Relaxed structures from a DFT study of SiCl4 adsorbed on hydroxylated monoclinic ZrO2(-111), with 4.5 bridging OH per nm²

They can include metastable forms and reference structures, such as a clean host or a free molecule. Learned potentials proposed many of the starting structures, and made any amorphous part.

A slab (Cl4H12O78SiZr36), relaxed in r2SCAN+rVV10 with the first 45 atoms held:
131
Lattice="11.9703 0 0 -4.9808 11.1149 0 0 0 31" pbc="T T F"
H 0.136 2.003 5.001
H 6.455 5.707 5.001
H 0.808 9.414 5
H 7.439 2.711 5.131
H 1.79 6.416 5.131
H -3.862 10.115 5.135
O -0.314 2.757 5.399
O 6.005 6.461 5.4
O 0.357 10.167 5.4
O 7.946 3.331 5.665
O 2.297 7.037 5.664
O -3.355 10.739 5.665
O 10.665 0.424 6.316
O 5.014 4.129 6.315
O -0.636 7.834 6.316
O 4.149 0.677 6.63
O 8.146 0.699 6.563
Zr 9.684 2.355 6.648
O -1.501 4.382 6.631
O 2.496 4.404 6.561
Zr 4.033 6.059 6.648
O -3.155 8.109 6.562
O 4.819 8.087 6.63
Zr -1.617 9.764 6.647
Zr 3.741 2.632 7.046
Zr -1.91 6.337 7.046
Zr 4.411 10.042 7.046
Zr 6.226 0.108 7.101
Zr 0.575 3.813 7.1
Zr 6.894 7.518 7.101
O 1.75 2.014 7.175
O 8.07 5.719 7.178
O 2.42 9.424 7.178
Zr 0.501 0.4 7.405
Zr 6.821 4.106 7.405
Zr 1.17 7.811 7.405
O 5.89 2.14 7.743
O 0.24 5.845 7.743
O 6.559 9.55 7.743
O -0.659 2.231 8.026
O 5.661 5.936 8.027
O 0.011 9.641 8.027
O 8.57 3.07 8.241
O 2.919 6.775 8.241
O -2.731 10.48 8.24
O 3.796 3.019 9.003
O -1.853 6.713 8.974
O 4.455 10.412 8.986
O 6.681 0.183 9.332
O 1.045 3.894 9.323
O 7.336 7.598 9.296
O 0.25 0.327 9.548
O 6.558 4.02 9.541
O 0.923 7.721 9.546
Zr -0.083 5.728 9.84
Zr 6.222 9.441 9.839
Zr 5.544 2.041 9.877
O 4.245 0.468 10.029
O -1.402 4.173 10.023
O 4.912 7.873 10.07
Zr -0.277 2.347 10.163
Zr 6.051 6.037 10.153
Zr 0.391 9.738 10.163
Zr 8.616 3.556 10.255
Zr 2.971 7.233 10.285
Zr -2.683 10.962 10.257
O 9.734 1.731 10.398
O 4.098 5.433 10.42
O -1.558 9.137 10.383
Zr 8.42 0.171 10.585
Zr 2.807 3.861 10.623
Zr -2.88 7.574 10.553
O 1.801 1.892 10.915
O 8.103 5.584 10.856
O 2.465 9.238 10.928
O 7.296 2.006 11.112
O 1.649 5.685 11.116
O -4.017 9.384 11.079
O -1.105 6.637 11.397
O 5.216 10.338 11.421
O 4.567 2.92 11.499
O -0.237 2.792 12.181
O 6.085 6.489 12.187
O 0.452 10.233 12.183
O 8.964 3.656 12.392
O -2.35 10.964 12.354
O 3.328 7.242 12.564
O 8.075 0.065 12.676
O -3.199 7.453 12.651
O 2.575 3.85 12.781
Zr 1.477 1.753 13.015
Zr 7.857 5.477 13.019
Zr 2.188 9.186 13.051
O 0.269 0.178 13.296
Zr 7.74 2.09 13.341
O 6.545 3.898 13.315
Zr -1.096 6.948 13.343
O 0.924 7.575 13.34
Zr -3.503 9.483 13.318
Zr 1.997 5.762 13.383
Zr 5.243 10.718 13.354
Zr 4.604 3.215 13.521
O 0.083 5.145 13.559
O 6.497 8.949 13.728
O 5.807 1.505 13.83
O 9.822 1.537 13.773
Zr -1.373 3.546 13.777
Zr 5.161 7.399 13.767
O -1.467 8.905 13.797
Zr -0.684 10.905 13.754
O 3.323 1.634 13.885
O 3.997 9.198 14.041
O -2.324 5.457 14.116
O 4.141 5.398 14.483
O 6.899 6.411 14.634
O 0.405 2.624 14.727
O 1.064 10.013 14.736
O 8.633 3.136 15.023
O -2.632 10.538 15.019
H 0.939 3.133 15.353
H 6.678 5.865 15.423
H 1.896 0.156 15.451
H 8.156 3.841 15.474
H 0.973 9.394 15.469
Cl 1.773 5.981 15.944
Cl 3.473 3.207 16.11
Si 4.165 5.299 16.226
Cl 4.622 7.515 16.339
O 5.794 4.825 16.352
H 6.019 4.655 17.273
Cl 3.769 5.339 18.333
